Relaxed crystal structures

Hf3C2Cl2 (R-3m), no spin, relaxed in r2SCAN:
{"group": "R-3m", "cell": {"a": 3.368, "c": 35.688}, "sites": [["Hf", "3a", 0, 0, 0], ["Hf", "6c", 0, 0, 0.2643], ["C", "6c", 0, 0, 0.3721], ["Cl", "6c", 0, 0, 0.1196]]}

Hf3C2F2 (R-3m), no spin, relaxed in r2SCAN:
{"group": "R-3m", "cell": {"a": 3.295, "c": 28.99}, "sites": [["Hf", "3a", 0, 0, 0], ["Hf", "6c", 0, 0, 0.2472], ["C", "6c", 0, 0, 0.3819], ["F", "6c", 0, 0, 0.1313]]}
